Relaxed point defects in MgHgCd2Se4 (I-42m)

Each is one defect in a periodic cell, named by the atoms that it adds and removes. Nearby atoms may have rearranged, and its site needn't be the most stable one. Unless it was free, the lattice is the bulk crystal's, which may come from another functional.

One Se vacancy (Cd12Hg6Mg6Se23, charge +2), relaxed in r2SCAN+rVV10:
47
Lattice="3.0289 -9.0866 -6.0833 3.0289 9.0866 -6.0833 9.0866 -3.0289 6.0833" pbc="T T T"
Cd 6.057 -3.051 -9.202
Cd 5.726 3.397 -8.756
Cd 9.422 -0.364 -8.729
Se 4.467 -4.496 -7.629
Se 4.488 1.502 -7.564
Se 7.542 -1.628 -7.53
Hg 6.43 -5.683 -6.446
Mg 3.075 -2.983 -6.111
Mg 9.091 3.022 -6.077
Mg 9.083 -3.055 -6.04
Hg 12.063 -0.021 -6.005
Hg 6.111 0.056 -5.988
Hg 6.019 5.972 -6.005
Se 13.665 -4.473 -4.565
Se 10.511 -1.553 -4.564
Se 4.495 -1.528 -4.607
Se 7.676 1.576 -4.558
Se 4.482 4.414 -4.571
Se 7.637 -4.492 -4.497
Cd 9.173 -6.099 -3.057
Cd 12.062 -3.019 -3.051
Cd 6.04 -2.94 -3.058
Cd 2.999 0.019 -3.091
Cd 9.104 0.021 -2.976
Cd 6.112 3.016 -3.028
Se 10.583 -10.597 -1.541
Se 7.562 -7.487 -1.488
Se 10.651 -4.596 -1.5
Se 4.651 -4.546 -1.482
Se 1.532 -1.528 -1.533
Se 7.521 -1.454 -1.491
Se 4.594 1.431 -1.524
Se 10.704 1.5 -1.508
Se 7.529 4.621 -1.495
Mg 11.759 5.697 -0.412
Hg 9.059 -3.052 -0.032
Mg 6.089 0.023 0.002
Mg 12.083 -0.038 -0.012
Hg 9.093 3.026 -0.031
Se 10.691 -7.53 1.419
Se 4.55 -1.444 1.433
Se 7.517 -4.59 1.484
Se 10.624 -1.495 1.458
Se 7.566 1.461 1.47
Cd 9.106 -6.064 2.956
Cd 6.025 -3.024 2.967
Cd 9.099 -0.042 2.991

One Se vacancy (Cd12Hg6Mg6Se23, charge -2), relaxed in r2SCAN+rVV10:
47
Lattice="3.0289 -9.0866 -6.0833 3.0289 9.0866 -6.0833 9.0866 -3.0289 6.0833" pbc="T T T"
Cd 6.082 -3.02 -9.081
Se 7.701 -1.532 -7.608
Se 4.564 1.592 -7.62
Se 4.591 -4.505 -7.529
Mg 3.051 -3.112 -6.084
Hg 6.021 -0.095 -6.122
Mg 3.092 3.055 -6.122
Hg 4.936 -7.129 -6.013
Mg 8.992 -3.104 -6.031
Se 7.457 -4.667 -4.736
Se 13.781 -4.39 -4.617
Se 4.487 -1.599 -4.555
Se 10.543 -1.587 -4.604
Se 7.615 1.569 -4.627
Se 4.532 4.55 -4.617
Cd 3.66 -6.57 -3.054
Cd 9.036 -5.964 -3.115
Cd 6.152 -3.123 -3.091
Cd 9.065 -0.002 -3.067
Cd 5.644 -8.518 -3.029
Cd 12.134 -3.001 -3.018
Cd 3.134 0.077 -3.009
Cd 6.029 3.002 -3.037
Se 10.611 -10.588 -1.595
Se 1.51 -1.505 -1.586
Se 10.667 -4.606 -1.483
Se 7.502 -1.457 -1.482
Se 10.671 1.476 -1.539
Se 7.516 4.639 -1.533
Se 7.624 -7.492 -1.437
Se 4.617 -4.552 -1.449
Se 4.537 1.595 -1.416
Mg 6.122 -6.013 0.016
Hg 9.109 -3.008 0.023
Mg 6.005 0.072 -0.022
Hg 9.137 3.12 -0.037
Hg 9.193 -9.005 0.094
Hg 3.164 -2.908 0.054
Se 10.7 -1.42 1.488
Se 7.564 1.529 1.451
Se 7.553 -4.556 1.584
Se 4.415 -1.156 1.618
Se 10.939 -7.741 1.65
Cd 9.226 -6.179 2.95
Cd 5.928 -2.882 2.964
Cd 9.158 0.123 3.045
Mg 9.09 -3.014 5.865

One Se vacancy (Cd12Hg6Mg6Se23, charge -1, atomic moments summing to 0.5 μB), loosely relaxed in r2SCAN+rVV10:
47
Lattice="3.0289 -9.0866 -6.0833 3.0289 9.0866 -6.0833 9.0866 -3.0289 6.0833" pbc="T T T"
Cd 6.046 -3.068 -9.064
Se 4.616 1.585 -7.686
Se 7.656 -1.497 -7.648
Se 4.595 -4.59 -7.485
Mg 3.121 3.037 -6.165
Mg 3.048 -3.105 -6.124
Mg 8.975 -3.085 -6.072
Hg 6.03 -0.055 -6.081
Hg 5.177 -6.929 -5.666
Se 7.428 -4.673 -4.766
Se 13.804 -4.405 -4.611
Se 4.482 -1.6 -4.581
Se 10.516 -1.593 -4.61
Se 7.588 1.584 -4.579
Se 4.512 4.508 -4.593
Cd 3.526 -6.4 -3.157
Cd 5.766 -8.66 -3.094
Cd 9.039 -5.949 -3.139
Cd 6.161 -3.094 -3.109
Cd 12.141 -3.011 -3.054
Cd 9.076 0.01 -3.053
Cd 3.131 0.069 -3.037
Cd 5.992 2.998 -2.965
Se 10.663 -10.578 -1.554
Se 7.569 -7.476 -1.489
Se 4.631 -4.582 -1.5
Se 10.667 -4.599 -1.514
Se 1.535 -1.465 -1.538
Se 7.501 -1.457 -1.492
Se 10.681 1.482 -1.53
Se 7.52 4.633 -1.512
Se 4.46 1.575 -1.359
Mg 6.088 -6.03 0.029
Hg 9.118 -3 0.01
Mg 6.005 0.056 -0.026
Hg 9.145 3.111 -0.018
Hg 9.115 -9.039 0.059
Hg 3.111 -3 0.053
Se 10.717 -1.424 1.457
Se 7.554 1.52 1.451
Se 10.851 -7.686 1.588
Se 7.554 -4.56 1.552
Se 4.457 -1.257 1.581
Cd 9.202 -6.117 2.992
Cd 5.989 -2.922 3.006
Cd 9.165 0.111 3.011
Mg 9.136 -2.979 5.926

One interstitial Se atom (Cd12Hg6Mg6Se25, charge -2), loosely relaxed in r2SCAN+rVV10:
49
Lattice="3.0289 -9.0866 -6.0833 3.0289 9.0866 -6.0833 9.0866 -3.0289 6.0833" pbc="T T T"
Cd 5.823 -3.053 -9.145
Cd 9.118 -0.061 -9.019
Se 4.462 1.505 -7.677
Se 7.56 -1.646 -7.609
Se 4.946 -4.783 -7.131
Mg 9.019 -3.061 -6.06
Hg 6.067 0.014 -6.138
Hg 5.955 6.021 -6.075
Hg 12.124 -0.054 -5.971
Hg 6.509 -6.32 -5.817
Se 13.861 -4.28 -4.959
Se 4.509 -1.606 -4.697
Se 10.551 -1.644 -4.56
Se 7.63 1.574 -4.64
Se 4.384 4.48 -4.617
Se 4.58 -7.713 -4.532
Se 7.861 -4.564 -4.367
Cd 2.979 0.014 -3.3
Cd 6.008 -3.144 -3.165
Cd 3.029 -6.109 -3.126
Cd 9.093 -0.006 -3.066
Cd 6.048 3.073 -3.099
Cd 12.059 -3.275 -3.015
Cd 9.022 6.138 -2.915
Cd 9.434 -6.035 -2.806
Se 12.175 -5.998 -2.786
Se 1.544 -1.464 -1.656
Se 7.391 -1.469 -1.669
Se 4.594 1.366 -1.709
Se 10.687 -10.458 -1.612
Se 7.607 -7.532 -1.481
Se 4.544 -4.621 -1.523
Se 10.642 1.476 -1.546
Se 7.457 4.594 -1.479
Se 10.376 -4.207 -0.97
Mg 0.178 0.193 -0.268
Mg 12.175 -6.066 -0.221
Mg 5.891 -0.13 -0.182
Mg 6.081 -6.051 -0.054
Mg 12.08 -0.049 -0.094
Hg 9.06 3.027 0.123
Hg 8.713 -2.715 0.253
Se 7.317 1.304 1.234
Se 10.711 -7.488 1.437
Se 4.524 -1.518 1.476
Se 7.349 -4.587 1.616
Se 10.562 -1.254 1.56
Cd 9.08 -6.063 2.967
Cd 9.191 0.374 3.135

One interstitial Se atom (Cd12Hg6Mg6Se25, charge -1, atomic moments summing to 0.7 μB), relaxed in r2SCAN+rVV10:
49
Lattice="3.0289 -9.0866 -6.0833 3.0289 9.0866 -6.0833 9.0866 -3.0289 6.0833" pbc="T T T"
Cd 5.885 -3.042 -9.142
Cd 9.102 -0.044 -9.057
Se 4.472 1.513 -7.657
Se 7.571 -1.624 -7.611
Se 4.916 -4.82 -7.238
Mg 9.038 -3.052 -6.086
Hg 6.081 0.024 -6.132
Hg 5.98 6.028 -6.079
Hg 12.097 -0.06 -6.009
Hg 6.52 -6.369 -5.872
Se 13.818 -4.328 -4.866
Se 4.518 -1.585 -4.674
Se 4.567 -7.673 -4.565
Se 10.547 -1.642 -4.565
Se 7.644 1.589 -4.65
Se 4.402 4.486 -4.622
Se 7.797 -4.558 -4.446
Cd 2.971 -0.004 -3.25
Cd 3.034 -6.101 -3.098
Cd 6.003 -3.141 -3.148
Cd 9.105 0.014 -3.089
Cd 6.07 3.086 -3.118
Cd 12.082 -3.223 -3.014
Cd 9.038 6.11 -2.966
Cd 9.352 -6.052 -2.866
Se 12.181 -6.019 -2.53
Se 7.377 -1.419 -1.69
Se 4.639 1.358 -1.716
Se 10.668 -10.509 -1.59
Se 1.522 -1.462 -1.613
Se 7.588 -7.536 -1.499
Se 4.552 -4.615 -1.516
Se 10.635 1.481 -1.538
Se 7.482 4.592 -1.492
Se 10.343 -4.218 -1.094
Mg 0.13 0.151 -0.215
Mg 12.143 -6.086 -0.059
Mg 6.095 -6.042 -0.06
Mg 5.928 -0.097 -0.133
Mg 12.09 -0.034 -0.092
Hg 9.075 3.037 0.085
Hg 8.703 -2.659 0.192
Se 7.376 1.355 1.289
Se 10.665 -7.524 1.471
Se 4.538 -1.503 1.475
Se 10.579 -1.307 1.524
Se 7.419 -4.569 1.561
Cd 9.076 -6.052 2.994
Cd 9.146 0.278 3.108

One interstitial Mg atom (Cd12Hg6Mg7Se24, charge +2), relaxed in r2SCAN+rVV10:
49
Lattice="3.0289 -9.0866 -6.0833 3.0289 9.0866 -6.0833 9.0866 -3.0289 6.0833" pbc="T T T"
Cd 9.08 -0.033 -9.157
Cd 6.259 -3.054 -9.102
Se 4.475 -4.495 -7.652
Se 4.551 1.584 -7.553
Se 7.647 -1.53 -7.547
Mg 9.099 -3.027 -6.099
Mg 3.065 3.024 -6.081
Mg 3.043 -3.036 -6.015
Hg 6.074 0.014 -6.04
Hg 6.176 -6.294 -5.927
Se 4.426 -7.66 -4.573
Se 7.573 -4.472 -4.65
Se 4.516 -1.563 -4.589
Se 10.565 -1.558 -4.639
Se 7.646 1.568 -4.59
Se 4.543 4.497 -4.636
Se 13.633 -4.565 -4.538
Cd 8.905 -6.051 -3.059
Mg 12.123 -6.082 -3.14
Cd 9.117 -0.003 -3.102
Cd 6.068 3.027 -3.093
Cd 3.041 -6.021 -3.026
Cd 6.041 -3.036 -3.039
Cd 12.12 -2.848 -3.018
Cd 3.037 -0.07 -3.014
Se 10.678 -4.635 -1.575
Se 7.55 -1.454 -1.552
Se 7.498 4.628 -1.562
Se 10.613 -10.715 -1.478
Se 7.495 -7.567 -1.511
Se 4.613 -4.589 -1.499
Se 1.467 -1.49 -1.468
Se 10.707 1.412 -1.546
Se 4.619 1.458 -1.543
Hg 9.107 3.031 -0.328
Mg 6.092 0.005 -0.053
Hg 9.103 -9.062 -0.024
Mg 6.053 -6.079 -0.033
Hg 3.105 -3.001 -0.002
Mg 12.1 6.014 -0.015
Hg 8.913 -2.903 0.144
Se 10.659 -7.547 1.483
Se 7.539 -4.658 1.486
Se 10.717 -1.531 1.462
Se 4.643 -1.421 1.47
Se 7.592 1.497 1.52
Cd 9.146 -6.067 3.035
Cd 6.073 -3.038 2.969
Cd 9.115 -0.22 3.05

One interstitial Hg atom (Cd12Hg7Mg6Se24, charge +2), relaxed in r2SCAN+rVV10:
49
Lattice="3.0289 -9.0866 -6.0833 3.0289 9.0866 -6.0833 9.0866 -3.0289 6.0833" pbc="T T T"
Cd 9.071 0.018 -9.104
Cd 6.135 -3.306 -9.031
Se 7.55 -1.566 -7.655
Se 4.438 -4.568 -7.532
Se 4.634 1.545 -7.526
Mg 9.002 -2.967 -6.157
Hg 6.063 5.951 -6.107
Mg 3.165 -9.05 -6.015
Hg 6.102 -6.031 -6.039
Mg 3.024 -3.058 -6.039
Hg 6.059 -0.112 -6.019
Mg 3.152 2.88 -6.014
Se 10.673 -1.729 -4.68
Se 7.646 -4.44 -4.606
Se 7.737 1.434 -4.628
Se 4.577 4.379 -4.559
Se 4.547 -7.551 -4.549
Se 4.475 -1.597 -4.54
Se 13.9 -4.429 -4.359
Cd 9.148 -0.23 -3.186
Cd 6.073 2.733 -3.13
Cd 3.056 -6.022 -3.027
Cd 9.051 -5.915 -2.991
Cd 6.066 -3.033 -3.016
Cd 3.007 -0.036 -3.016
Cd 12.162 -2.968 -2.874
Se 10.879 1.217 -1.678
Se 7.348 4.659 -1.711
Se 7.589 -7.551 -1.532
Se 4.644 -4.618 -1.485
Se 10.685 -4.593 -1.457
Se 7.562 -1.467 -1.488
Se 4.561 1.437 -1.471
Se 10.581 -10.808 -1.388
Se 1.48 -1.496 -1.434
Hg 9.123 -9.039 0.029
Mg 6.095 -6.121 -0.041
Hg 9.081 -3.066 0.02
Mg 5.945 -0.119 -0.041
Hg 9.104 1.456 0.012
Hg 9.106 4.449 0.012
Se 7.481 -4.607 1.479
Se 4.471 -1.48 1.467
Se 10.626 -1.487 1.523
Se 10.629 -7.514 1.553
Se 7.328 1.223 1.711
Cd 6.048 -2.945 2.901
Cd 9.123 -5.912 3.004
Cd 9.083 -0.202 3.23

One interstitial Cd atom (Cd13Hg6Mg6Se24, charge +2), relaxed in r2SCAN+rVV10:
49
Lattice="3.0289 -9.0866 -6.0833 3.0289 9.0866 -6.0833 9.0866 -3.0289 6.0833" pbc="T T T"
Cd 6.252 -3.039 -9.099
Cd 9.081 -0.036 -9.144
Se 4.529 -4.543 -7.597
Se 7.646 -1.528 -7.536
Se 4.56 1.584 -7.549
Mg 9.099 -3.02 -6.087
Mg 3.072 3.02 -6.078
Mg 3.044 -3.036 -6.034
Hg 6.085 0.026 -6.027
Hg 6.221 -6.333 -5.898
Se 4.435 -7.659 -4.564
Se 7.589 -4.48 -4.643
Se 13.698 -4.497 -4.579
Se 4.521 -1.57 -4.606
Se 10.568 -1.558 -4.626
Se 7.655 1.574 -4.578
Se 4.535 4.493 -4.621
Cd 8.921 -6.063 -3.056
Cd 12.122 -6.08 -3.142
Cd 6.029 -3.058 -3.056
Cd 9.125 0.002 -3.088
Cd 6.081 3.038 -3.082
Cd 3.037 -6.017 -3.03
Cd 12.13 -2.854 -3.013
Cd 3.03 -0.083 -3.047
Se 7.539 -1.469 -1.58
Se 4.606 1.45 -1.578
Se 10.609 -10.688 -1.496
Se 7.5 -7.568 -1.506
Se 4.607 -4.593 -1.496
Se 10.627 -4.581 -1.515
Se 1.482 -1.5 -1.485
Se 10.714 1.415 -1.534
Se 7.5 4.633 -1.541
Hg 9.122 3.04 -0.316
Mg 6.036 -0.048 -0.106
Hg 9.099 -9.064 -0.009
Mg 6.053 -6.08 -0.036
Hg 3.09 -3.019 0.008
Hg 8.859 -2.869 0.18
Se 10.662 -7.541 1.478
Se 7.523 -4.661 1.501
Se 10.708 -1.524 1.456
Se 4.624 -1.437 1.475
Se 7.531 1.443 1.458
Cd 9.144 -6.071 3.031
Cd 6.064 -3.037 2.984
Cd 9.109 -0.193 3.031
Mg 9.117 -3.022 6.008

Se in place of one Mg atom (Cd12Hg6Mg5Se25, charge +2), relaxed in r2SCAN+rVV10:
48
Lattice="3.0289 -9.0866 -6.0833 3.0289 9.0866 -6.0833 9.0866 -3.0289 6.0833" pbc="T T T"
Cd 6.093 -3.02 -9.135
Cd 9.052 -0.094 -9.112
Cd 5.97 3.017 -9.137
Se 4.463 -4.457 -7.625
Se 7.565 -1.555 -7.553
Se 4.508 1.542 -7.562
Hg 6.18 -5.906 -6.273
Mg 9.049 -3.038 -6.096
Hg 6.045 0.014 -5.987
Hg 11.897 0.217 -5.917
Hg 6.252 5.864 -5.921
Se 4.527 -7.592 -4.664
Se 13.619 -4.515 -4.652
Se 7.598 -4.487 -4.573
Se 4.461 -1.567 -4.561
Se 10.517 -1.578 -4.601
Se 7.639 1.583 -4.583
Se 4.475 4.469 -4.577
Cd 9.093 -6.044 -3.071
Cd 3.047 0.057 -3.059
Cd 6.056 -2.993 -3.033
Cd 12.096 -2.954 -3.026
Cd 9.074 -0.001 -3.043
Cd 6.066 3.019 -3.041
Cd 9.122 6.014 -3.033
Se 7.468 -7.503 -1.589
Se 4.598 -4.641 -1.574
Se 10.664 -4.591 -1.551
Se 7.533 -1.466 -1.496
Se 4.621 1.444 -1.486
Se 10.688 1.45 -1.522
Se 7.514 4.606 -1.499
Se 10.567 -10.568 -1.384
Se 1.588 -1.517 -1.402
Hg 8.967 2.875 -0.154
Hg 9.102 -3.047 -0.05
Mg 6.056 -6.056 -0.019
Mg 12.109 -6.021 -0.019
Mg 6.091 -0.017 0.01
Mg 12.111 -0.025 -0.002
Se 10.647 -7.472 1.501
Se 7.543 -4.587 1.479
Se 4.632 -1.467 1.53
Se 10.634 -1.487 1.487
Se 7.535 1.435 1.538
Cd 9.117 -0.043 3.046
Cd 9.079 -6.008 3.06
Se 9.088 -3.036 6.069

Se in place of one Mg atom (Cd12Hg6Mg5Se25, charge -2), loosely relaxed in r2SCAN+rVV10:
48
Lattice="3.0289 -9.0866 -6.0833 3.0289 9.0866 -6.0833 9.0866 -3.0289 6.0833" pbc="T T T"
Se 6.761 0.729 -10.607
Cd 6.002 -2.891 -9.297
Cd 8.932 -0.132 -9.18
Cd 5.906 2.81 -9.139
Se 4.372 -4.417 -7.841
Se 7.573 -1.69 -7.506
Se 4.339 1.475 -7.45
Hg 6.141 -5.935 -6.692
Mg 9.226 -2.991 -6.064
Hg 6.017 -0.066 -6.076
Mg 9.085 2.968 -6.129
Se 13.663 -4.358 -4.715
Se 4.464 4.544 -4.653
Se 7.744 -4.407 -4.628
Se 4.452 -1.66 -4.577
Se 7.633 1.502 -4.623
Se 10.629 -1.53 -4.539
Se 5.516 -6.654 -4.309
Cd 6.094 3.098 -3.191
Cd 8.957 -6.133 -3.057
Cd 6.021 -3.18 -3.058
Cd 2.86 -0.158 -3.068
Cd 12.077 -3.169 -3.017
Cd 9.055 -0.07 -3.021
Se 4.649 1.38 -1.772
Se 7.528 4.59 -1.562
Se 7.487 -7.675 -1.479
Se 4.489 -4.694 -1.491
Se 10.577 -4.712 -1.471
Se 7.433 -1.521 -1.505
Se 10.595 1.457 -1.507
Se 10.76 -10.838 -1.429
Se 1.261 -1.354 -1.415
Hg 2.932 -2.952 -0.274
Hg 9.213 -9.197 -0.159
Mg 12.104 -6.165 0.004
Hg 9.019 -3.096 -0.009
Mg 5.953 0.001 -0.042
Mg 12.016 0.016 0.052
Hg 9.103 3.084 0.067
Se 4.518 -1.504 1.433
Se 7.438 1.456 1.428
Se 10.631 -7.593 1.514
Se 7.467 -4.655 1.499
Se 10.557 -1.501 1.489
Cd 6.082 -2.939 3.031
Cd 8.867 -0.113 3.014
Cd 9.132 -6.05 3.077

Se in place of one Mg atom (Cd12Hg6Mg5Se25, charge +1, atomic moments summing to 0.7 μB), relaxed in r2SCAN+rVV10:
48
Lattice="3.0289 -9.0866 -6.0833 3.0289 9.0866 -6.0833 9.0866 -3.0289 6.0833" pbc="T T T"
Cd 6.137 -3.029 -9.099
Se 4.525 -4.463 -7.583
Se 7.622 -1.515 -7.579
Se 4.524 1.585 -7.569
Mg 3.053 -2.989 -6.114
Mg 9.09 -3.017 -6.133
Hg 6.055 -6.025 -6.024
Hg 6.044 0.002 -6.034
Hg 11.978 0.233 -5.947
Hg 6.23 5.897 -5.93
Se 4.471 -7.628 -4.649
Se 13.561 -4.596 -4.575
Se 7.64 -4.444 -4.599
Se 4.481 -1.553 -4.558
Se 10.546 -1.551 -4.625
Se 7.632 1.576 -4.591
Se 4.481 4.462 -4.581
Cd 6.017 -9.052 -3.075
Cd 3.049 -6.086 -3.071
Cd 9.101 -5.995 -3.062
Cd 9.08 -0.007 -3.058
Cd 6.086 -2.99 -3.038
Cd 12.11 -2.921 -3.025
Cd 3.066 0.058 -3.021
Cd 6.052 2.997 -3.031
Se 7.499 -7.465 -1.559
Se 10.516 -10.522 -1.467
Se 4.627 -4.61 -1.544
Se 10.682 -4.558 -1.528
Se 1.615 -1.589 -1.469
Se 7.55 -1.46 -1.482
Se 10.663 1.452 -1.514
Se 7.529 4.588 -1.518
Se 4.596 1.487 -1.449
Se 11.791 5.734 -0.322
Hg 8.954 2.876 -0.086
Mg 6.063 -6.044 0
Hg 9.102 -3.046 0
Mg 6.064 -0.014 -0.009
Mg 12.101 -0.019 -0.003
Se 10.701 -7.478 1.505
Se 7.542 -4.592 1.511
Se 10.646 -1.476 1.514
Se 4.601 -1.44 1.521
Se 7.495 1.418 1.555
Cd 9.1 -6.058 3.046
Cd 6.061 -3.034 3.024
Cd 9.143 0.011 3.07

Se in place of one Mg atom (Cd12Hg6Mg5Se25, charge -1, atomic moments summing to 0.6 μB), loosely relaxed in r2SCAN+rVV10:
48
Lattice="3.0289 -9.0866 -6.0833 3.0289 9.0866 -6.0833 9.0866 -3.0289 6.0833" pbc="T T T"
Cd 5.986 -2.989 -9.252
Cd 5.786 2.896 -9.192
Se 4.496 -4.517 -7.646
Se 7.599 -1.583 -7.646
Se 4.375 1.472 -7.502
Hg 6.331 -5.954 -6.385
Mg 3.054 -3.07 -6.099
Mg 9.139 -2.972 -6.13
Hg 6.084 -0.017 -6.089
Se 3.202 -8.172 -5.066
Se 13.631 -4.45 -4.677
Se 7.703 -4.428 -4.621
Se 4.504 -1.602 -4.606
Se 10.587 -1.545 -4.599
Se 7.638 1.54 -4.609
Se 4.471 4.511 -4.643
Se 5.199 -7.107 -4.203
Cd 9.072 -6.085 -3.07
Cd 12.064 -3.131 -3.056
Cd 2.904 -0.164 -3.054
Cd 6.049 3.056 -3.136
Cd 9.086 6.031 -3.064
Cd 6.248 -9.254 -3.023
Cd 5.99 -3.145 -3.048
Cd 9.079 -0.047 -3.049
Se 4.642 1.356 -1.663
Se 4.461 -4.687 -1.55
Se 10.634 -10.76 -1.456
Se 7.551 -7.535 -1.47
Se 10.609 -4.651 -1.472
Se 7.487 -1.537 -1.545
Se 10.614 1.447 -1.513
Se 7.493 4.562 -1.527
Se 1.287 -1.33 -1.4
Hg 2.892 -3.005 -0.293
Hg 9.174 -9.101 -0.066
Mg 6.011 -6.067 -0.058
Hg 9.04 -3.055 0.025
Mg 6.04 -0.054 -0.035
Mg 12.044 -0.003 0.029
Hg 9.063 3.011 0.041
Se 4.588 -1.595 1.38
Se 10.602 -7.459 1.49
Se 7.484 -4.654 1.476
Se 10.606 -1.499 1.512
Se 7.486 1.398 1.487
Cd 9.102 -5.992 3.118
Cd 8.999 -0.096 3.092

Mg in place of one Se atom (Cd12Hg6Mg7Se23, charge +2), relaxed in r2SCAN+rVV10:
48
Lattice="3.0289 -9.0866 -6.0833 3.0289 9.0866 -6.0833 9.0866 -3.0289 6.0833" pbc="T T T"
Cd 6.145 -3.046 -9.155
Cd 9.379 -0.325 -8.792
Se 4.71 1.624 -7.762
Se 4.463 -4.456 -7.566
Se 7.546 -1.569 -7.49
Mg 3.161 2.982 -6.196
Mg 9.002 -3.143 -6.069
Hg 11.886 -0.011 -6.022
Hg 6.022 0.138 -5.972
Mg 9.086 3.025 -6.023
Hg 6.019 5.866 -6.009
Hg 5.534 -6.534 -5.108
Se 7.509 -4.629 -4.625
Se 13.697 -4.533 -4.565
Se 10.483 -1.631 -4.571
Se 4.525 -1.504 -4.542
Se 7.586 1.654 -4.482
Se 4.505 4.37 -4.515
Cd 9.026 5.942 -3.206
Cd 3.396 -6.04 -3.102
Cd 9.166 -5.948 -3.088
Cd 6.182 -2.982 -3.087
Cd 12.18 -2.969 -3.051
Cd 9.076 0.031 -3.05
Cd 3.171 0.114 -2.949
Cd 5.976 2.966 -2.783
Se 10.719 -10.6 -1.554
Se 1.62 -1.574 -1.56
Se 7.558 -7.445 -1.528
Se 4.726 -4.521 -1.47
Se 10.631 -4.446 -1.523
Se 7.494 -1.371 -1.488
Se 10.723 1.437 -1.531
Se 7.589 4.616 -1.465
Se 4.325 1.655 -1.198
Mg 11.846 5.597 -0.4
Mg 12.165 -9.097 -0.131
Mg 12.147 -5.84 -0.077
Mg 5.957 0.087 -0.067
Hg 9.076 -2.877 -0.013
Hg 9.124 2.953 -0.022
Se 10.771 -7.589 1.401
Se 4.563 -1.48 1.44
Se 10.79 -1.482 1.439
Se 7.479 1.484 1.443
Se 7.64 -4.605 1.466
Cd 9.244 0.125 2.766
Cd 9.137 -6.089 3.028

Mg in place of one Se atom (Cd12Hg6Mg7Se23, charge +4), relaxed in r2SCAN+rVV10:
48
Lattice="3.0289 -9.0866 -6.0833 3.0289 9.0866 -6.0833 9.0866 -3.0289 6.0833" pbc="T T T"
Cd 6.03 -3.058 -9.249
Cd 5.544 3.458 -8.763
Cd 9.437 -0.549 -8.728
Se 4.396 -4.45 -7.674
Se 4.453 1.48 -7.6
Se 7.504 -1.693 -7.525
Hg 6.31 -5.777 -6.709
Mg 9.05 -3.106 -6.075
Hg 6.088 0.058 -6.069
Mg 9.037 2.972 -5.987
Hg 12.243 -0.441 -5.86
Hg 5.573 6.185 -5.887
Se 4.479 -1.536 -4.683
Se 13.712 -4.417 -4.605
Se 7.623 1.506 -4.556
Se 4.447 4.326 -4.554
Se 7.534 -4.614 -4.549
Se 10.397 -1.606 -4.533
Cd 3.054 0.03 -3.155
Cd 12.028 2.936 -3.21
Cd 8.931 5.968 -3.194
Cd 9.335 -6.137 -3.059
Cd 12.046 -3.052 -3.084
Cd 6.038 -2.788 -3.084
Mg 6.125 -5.998 -3.034
Cd 6.153 3.007 -3.019
Cd 9.081 0.051 -2.934
Se 10.518 -10.634 -1.716
Se 1.479 -1.545 -1.719
Se 7.485 -7.517 -1.579
Se 4.635 -4.608 -1.583
Se 4.629 1.385 -1.551
Se 10.643 -4.581 -1.494
Se 7.529 -1.462 -1.472
Se 10.702 1.484 -1.491
Se 7.528 4.582 -1.46
Mg 11.691 5.654 -0.573
Mg 12.101 -6.027 -0.023
Hg 9.049 -3.06 -0.027
Mg 12.045 -0.1 -0.031
Mg 6.065 -0.026 0.011
Hg 9.158 3.04 0.007
Se 10.585 -7.585 1.322
Se 4.474 -1.523 1.342
Se 7.484 -4.598 1.439
Se 7.576 1.437 1.399
Se 10.602 -1.529 1.456
Cd 9.107 -0.026 2.936

Mg in place of one Se atom (Cd12Hg6Mg7Se23, charge -2), relaxed in r2SCAN+rVV10:
48
Lattice="3.0289 -9.0866 -6.0833 3.0289 9.0866 -6.0833 9.0866 -3.0289 6.0833" pbc="T T T"
Cd 8.034 0.383 -9.321
Cd 6.081 -2.902 -9.059
Se 4.517 -4.402 -7.646
Se 4.479 1.597 -7.52
Se 7.661 -1.577 -7.438
Hg 5.99 -0.071 -6.051
Mg 3.04 3.114 -6.069
Mg 3.187 -8.845 -5.867
Mg 8.998 -3.124 -5.932
Hg 4.685 -6.377 -5.496
Se 7.415 -4.726 -4.764
Se 13.738 -4.335 -4.557
Se 4.44 -1.67 -4.576
Se 10.566 -1.574 -4.61
Se 7.594 1.591 -4.579
Se 4.508 4.59 -4.562
Cd 8.879 -6.09 -3.084
Cd 6.122 -3.173 -3.113
Cd 3.1 0.039 -3.126
Cd 9.159 0.051 -3.091
Cd 3.365 -6.274 -3
Cd 12.075 -2.991 -2.967
Cd 6.067 3.101 -3.035
Se 7.268 -7.617 -1.638
Se 7.639 -1.548 -1.613
Se 10.583 -4.679 -1.549
Se 4.669 1.407 -1.468
Se 10.656 1.556 -1.484
Se 7.511 4.673 -1.484
Se 10.698 -10.59 -1.399
Se 4.593 -4.494 -1.387
Se 1.501 -1.338 -1.433
Hg 8.992 -8.864 -0.085
Mg 6.314 -0.032 -0.105
Mg 12.05 -6.156 -0.034
Mg 6.076 -6.055 -0.016
Hg 9.163 -3.056 0.001
Hg 9.126 3.165 0.075
Hg 3.213 -2.897 0.174
Mg 3.071 0.276 0.202
Se 7.518 -4.559 1.524
Se 10.651 -1.409 1.499
Se 7.557 1.529 1.484
Se 10.66 -7.602 1.593
Se 4.763 -1.191 1.595
Cd 9.163 -6.013 3.031
Cd 6.129 -2.952 3.122
Cd 9.091 0.08 3.09
